Relaxed point defects in Mg8Rh4B23Be (Pm)

Each is one defect in a periodic cell, named by the atoms that it adds and removes. Nearby atoms may have rearranged, and its site needn't be the most stable one. Unless it was free, the lattice is the bulk crystal's, which may come from another functional.

One Mg vacancy (B69Be3Mg23Rh12), relaxed in r2SCAN:
107
Lattice="8.876 3.4374 0.0541 0 10.3123 0 0.0483 6.8749 11.1229" pbc="T T T"
B 7.983 5.148 0.326
B 7.987 8.602 0.323
B 7.996 12.03 0.322
Be 2.238 1.845 0.704
Be 2.239 5.03 0.705
B 4.141 5.158 0.821
Be 2.185 8.593 0.834
B 4.106 8.593 0.786
B 4.14 12.028 0.819
Mg 5.977 3.432 0.987
Mg 6.009 6.878 0.994
Mg 6.013 10.314 0.996
Mg 0.478 3.438 1.399
Mg 0.511 6.856 1.394
Mg 0.508 10.329 1.395
Rh 3.219 3.436 2.026
Rh 3.204 6.865 1.967
Rh 3.203 10.321 1.966
B 7.712 5.151 2.072
B 7.711 8.596 2.069
B 7.72 12.032 2.069
B 4.659 5.16 2.44
B 4.646 8.595 2.406
B 4.66 12.024 2.439
B 1.849 5.141 2.751
B 1.843 8.594 2.783
B 1.849 12.046 2.75
B 6.285 5.158 2.988
B 6.274 8.596 2.981
B 6.288 12.026 2.984
B 0.205 5.154 3.179
B 0.197 8.594 3.193
B 0.206 12.032 3.184
B 3.312 5.172 3.589
Rh 7.648 6.875 3.608
B 3.296 8.594 3.595
Rh 7.655 10.312 3.61
B 3.311 12.009 3.591
Rh 7.655 13.749 3.616
Mg 4.946 6.881 4.173
Mg 4.945 10.308 4.179
Mg 4.952 13.746 4.179
Mg 1.601 6.877 4.613
Mg 1.607 10.313 4.622
Mg 1.602 13.75 4.617
B 6.641 8.596 4.735
B 6.642 12.026 4.747
B 6.644 15.47 4.741
B 8.417 8.594 4.887
B 8.408 12.029 4.905
B 8.42 15.468 4.895
B 3.635 5.164 5.317
B 3.645 8.597 5.322
B 3.634 12.016 5.321
B 5.292 8.598 5.888
B 5.289 12.026 5.887
B 5.296 15.47 5.882
B 0.529 5.158 6.272
B 0.539 8.595 6.282
B 0.538 12.03 6.281
B 2.296 5.158 6.462
Mg 7.329 6.878 6.546
B 2.295 8.594 6.473
B 2.295 12.03 6.475
Mg 7.318 10.309 6.554
Mg 7.335 13.748 6.553
Mg 3.97 6.883 7.016
Mg 3.97 13.743 7.012
Mg 3.955 10.311 7.061
Rh 1.26 6.874 7.6
B 5.616 8.596 7.611
Rh 1.267 10.312 7.622
B 5.62 12.032 7.61
Rh 1.263 13.753 7.598
B 5.62 15.468 7.599
B 8.703 8.592 7.924
B 8.71 12.033 7.94
B 8.712 15.47 7.935
B 2.644 8.592 8.237
B 2.645 12.033 8.237
B 2.642 15.469 8.225
B 7.078 8.592 8.492
B 7.083 12.034 8.495
B 7.086 15.468 8.493
B 4.28 8.599 8.81
B 4.28 12.025 8.812
B 4.289 15.468 8.786
B 1.211 8.596 9.148
B 1.21 12.03 9.144
Rh 5.717 13.749 9.145
B 1.181 15.469 9.115
Rh 5.718 17.188 9.143
Rh 5.712 10.312 9.153
Mg 8.371 10.305 9.725
Mg 8.397 13.751 9.735
Mg 8.378 17.194 9.725
Mg 2.978 13.73 10.146
Mg 2.982 17.205 10.147
B 6.72 15.468 10.249
B 6.71 12.031 10.254
B 6.717 18.906 10.257
B 4.937 8.613 10.43
B 4.934 12.01 10.431
B 4.957 15.468 10.415
B 0.7 8.578 10.775
B 0.707 12.047 10.777
B 0.741 15.468 10.778
